Relaxed structures: Fm-3m Cs2ZrCl6(111) on P63mc ZnS(10-10) [4H polytype]

2 cells of Cs2ZrCl6(111) on 2 of ZnS(10-10), with [10-1] along [1-210]; the film is strained by +4.1% and −1.7% in the plane and −0.4% along its normal. The learned potential PET-MAD placed the film on the substrate, for up to three pairs of terminations. DFT then relaxed up to 6 Å on each side of the interface, with the rest of the substrate held and the rest of the film rigid, and the same atoms of each slab alone.

The interface (48 Cl, 16 Cs, 48 S, 48 Zn and 8 Zr atoms), relaxed in r2SCAN+rVV10:
168
Lattice="7.5918 0 0 0 12.425 0 0 0 56" pbc="T T F"
S 3.791 0.62 6.915
S 7.587 0.62 6.915
Zn -0.001 2.664 7.595
Zn 3.795 2.664 7.595
S 1.896 9.954 8.047
S 5.692 9.954 8.047
Zn 1.893 12.233 7.976
Zn 5.689 12.233 7.976
S 1.896 3.836 8.141
S 5.692 3.836 8.141
Zn 1.893 6.008 8.72
Zn 5.689 6.008 8.72
Zn 3.795 9.543 9.19
Zn 7.59 9.543 9.19
S 3.792 7.029 9.298
S 7.588 7.029 9.298
S 1.897 0.694 10.293
S 5.693 0.694 10.293
Zn 1.897 2.979 10.426
Zn 5.693 2.979 10.426
S 3.795 3.869 11.436
S 7.591 3.869 11.436
Zn 3.795 12.41 11.445
Zn 7.591 12.41 11.445
Zn 0 6.196 11.508
Zn 3.796 6.196 11.508
S 0 10.081 11.469
S 3.795 10.081 11.469
S 1.898 6.989 12.55
S 5.694 6.989 12.55
Zn 1.898 9.319 12.55
Zn 5.694 9.319 12.55
S 0 0.776 13.645
S 3.796 0.776 13.645
Zn 0 3.107 13.645
Zn 3.796 3.107 13.645
S 1.898 3.886 14.741
S 5.694 3.886 14.741
Zn 1.898 6.209 14.741
Zn 5.694 6.209 14.741
S 1.898 10.098 14.741
S 5.694 10.098 14.741
Zn 1.898 12.422 14.741
Zn 5.694 12.422 14.741
S 0 6.989 15.837
S 3.796 6.989 15.837
Zn 0 9.319 15.837
Zn 3.796 9.319 15.837
S 1.898 0.776 16.933
S 5.694 0.776 16.933
Zn 1.898 3.107 16.933
Zn 5.694 3.107 16.933
S 0 3.886 18.028
S 3.796 3.886 18.028
Zn 0 6.209 18.028
Zn 3.796 6.209 18.028
S 0 10.098 18.028
S 3.796 10.098 18.028
Zn 0 12.422 18.028
Zn 3.796 12.422 18.028
S 1.898 6.989 19.124
S 5.694 6.989 19.124
Zn 1.898 9.319 19.124
Zn 5.694 9.319 19.124
S 0 0.776 20.22
S 3.796 0.776 20.22
Zn 0 3.107 20.22
Zn 3.796 3.107 20.22
Zn 1.884 0.003 21.295
Zn 5.708 0.003 21.295
S 1.898 3.862 21.307
S 5.694 3.862 21.307
Zn 1.904 6.185 21.318
Zn 5.689 6.185 21.318
S 1.911 10.096 21.323
S 5.683 10.096 21.323
Zn 0.001 9.234 22.333
S 0.001 6.942 22.399
S 3.797 6.915 22.444
Zn 3.797 9.193 22.356
S 1.877 0.814 23.522
S 5.719 0.814 23.522
Zn 1.89 3.293 23.584
Zn 5.705 3.293 23.584
Zn 3.798 12.188 23.957
Zn 0.002 12.344 24.481
Zn 0.002 6.067 24.627
S 3.798 10.048 24.615
S 0.002 10.07 24.55
S 0.002 3.777 24.737
S 3.798 3.791 24.715
Zn 3.798 6.084 24.73
Zn 1.868 9.035 25.38
Zn 5.729 9.034 25.38
S 1.875 6.87 25.73
S 5.721 6.87 25.731
Cl 0.003 0.599 26.909
Cs 3.798 1.438 27.285
Cl 1.806 10.14 27.795
Cl 5.795 10.137 27.796
Cl 2.023 4.13 28.488
Cl 5.577 4.131 28.486
Cs 0.005 7.007 28.608
Cl 3.799 7.216 28.613
Zr 0.004 11.466 28.917
Zr 3.801 5.133 29.862
Cl 1.754 0.333 30.033
Cl 5.845 0.331 30.033
Cl 0.006 9.843 30.79
Cs 3.799 9.491 31.101
Cs 0.004 3.223 31.242
Cl 3.803 3.151 31.343
Cl 2.048 6.16 31.35
Cl 5.554 6.162 31.348
Cl 1.776 2.178 34.244
Cl 5.833 2.175 34.245
Cl 0.008 5.182 34.239
Cs 3.803 5.221 34.198
Cl 2.037 8.388 34.245
Cl 5.572 8.391 34.244
Cs 0.008 11.433 34.198
Cl 3.804 11.394 34.239
Zr 0.009 3.174 35.669
Zr 3.805 9.386 35.669
Cs 3.801 1.129 37.143
Cl 0.011 1.168 37.104
Cl 1.774 4.171 37.095
Cl 5.833 4.168 37.095
Cs 0.006 7.341 37.143
Cl 3.807 7.381 37.104
Cl 2.038 10.381 37.095
Cl 5.57 10.383 37.095
Cs 0.008 3.15 40.134
Cs 3.803 9.363 40.134
Cl 2.037 0.104 40.181
Cl 5.572 0.108 40.18
Cl 3.804 3.111 40.175
Cl 1.776 6.32 40.18
Cl 5.833 6.317 40.181
Cl 0.008 9.323 40.175
Zr 3.805 1.103 41.605
Zr 0.009 7.316 41.605
Cl 2.038 2.098 43.031
Cl 5.57 2.1 43.031
Cl 0.011 5.31 43.04
Cl 1.774 8.312 43.031
Cl 5.833 8.31 43.031
Cl 3.807 11.522 43.04
Cs 3.801 5.271 43.079
Cs 0.006 11.483 43.079
Cl 0.004 1.08 46.139
Cs 3.806 1.11 46.072
Cs 0.01 7.323 46.072
Cl 3.8 7.293 46.139
Cl 2.055 4.294 46.159
Cl 5.547 4.3 46.158
Cl 1.752 10.512 46.158
Cl 5.851 10.507 46.159
Zr 3.801 5.303 47.615
Zr 0.005 11.516 47.615
Cs 0.007 3.289 48.908
Cs 3.803 9.501 48.908
Cl 1.772 0.117 48.999
Cl 5.825 0.115 48.996
Cl 3.802 3.282 49.011
Cl 2.029 6.327 48.996
Cl 5.568 6.33 48.999
Cl 0.006 9.494 49.011

The strained slab of Fm-3m Cs2ZrCl6(111) alone (48 Cl, 16 Cs and 8 Zr atoms), relaxed in r2SCAN+rVV10:
72
Lattice="7.5918 0 0 0 12.425 0 0 0 34.56" pbc="T T F"
Cl 0.027 0.96 6.926
Cl 2.032 4.126 6.947
Cl 3.818 7.172 6.927
Cl 5.83 10.342 6.946
Cs 3.813 0.95 7.029
Cl 5.586 4.117 6.95
Cs 0.012 7.164 7.029
Cl 1.793 10.329 6.952
Zr 3.81 5.151 8.321
Zr 0.017 11.365 8.321
Cl 3.805 3.16 9.802
Cl 2.06 6.168 9.776
Cl 5.561 6.161 9.78
Cl 0.007 9.373 9.801
Cl 1.768 12.372 9.781
Cl 5.86 12.383 9.775
Cs 0.022 3.141 9.852
Cs 3.816 9.351 9.852
Cs 3.816 5.194 12.838
Cs 0.02 11.406 12.838
Cl 5.845 2.148 12.885
Cl 1.789 2.151 12.884
Cl 0.02 5.155 12.879
Cl 2.05 8.361 12.885
Cl 5.585 8.364 12.884
Cl 3.816 11.367 12.879
Zr 0.021 3.147 14.309
Zr 3.817 9.359 14.309
Cl 0.023 1.141 15.744
Cl 1.786 4.144 15.735
Cl 5.846 4.142 15.736
Cl 3.819 7.354 15.744
Cl 2.05 10.354 15.736
Cl 5.582 10.356 15.735
Cs 3.814 1.102 15.783
Cs 0.018 7.314 15.783
Cl 2.05 0.077 18.821
Cl 5.585 0.081 18.82
Cs 0.02 3.123 18.774
Cl 3.816 3.084 18.815
Cl 1.789 6.293 18.82
Cl 5.845 6.29 18.821
Cl 0.02 9.296 18.815
Cs 3.816 9.336 18.774
Zr 3.817 1.076 20.245
Zr 0.021 7.289 20.245
Cl 2.05 2.071 21.672
Cl 5.582 2.073 21.671
Cs 3.814 5.244 21.719
Cl 0.023 5.283 21.68
Cl 1.786 8.286 21.671
Cl 5.846 8.283 21.672
Cs 0.018 11.456 21.719
Cl 3.819 11.495 21.68
Cs 3.818 1.083 24.712
Cs 0.023 7.296 24.712
Cl 0.016 1.053 24.779
Cl 2.067 4.267 24.799
Cl 5.559 4.273 24.799
Cl 3.812 7.266 24.779
Cl 1.764 10.486 24.799
Cl 5.863 10.48 24.799
Zr 3.813 5.276 26.255
Zr 0.017 11.489 26.255
Cs 0.02 3.262 27.548
Cs 3.815 9.475 27.548
Cl 1.784 0.09 27.64
Cl 5.837 0.088 27.636
Cl 2.041 6.301 27.636
Cl 5.58 6.303 27.64
Cl 3.814 3.255 27.651
Cl 0.018 9.467 27.651
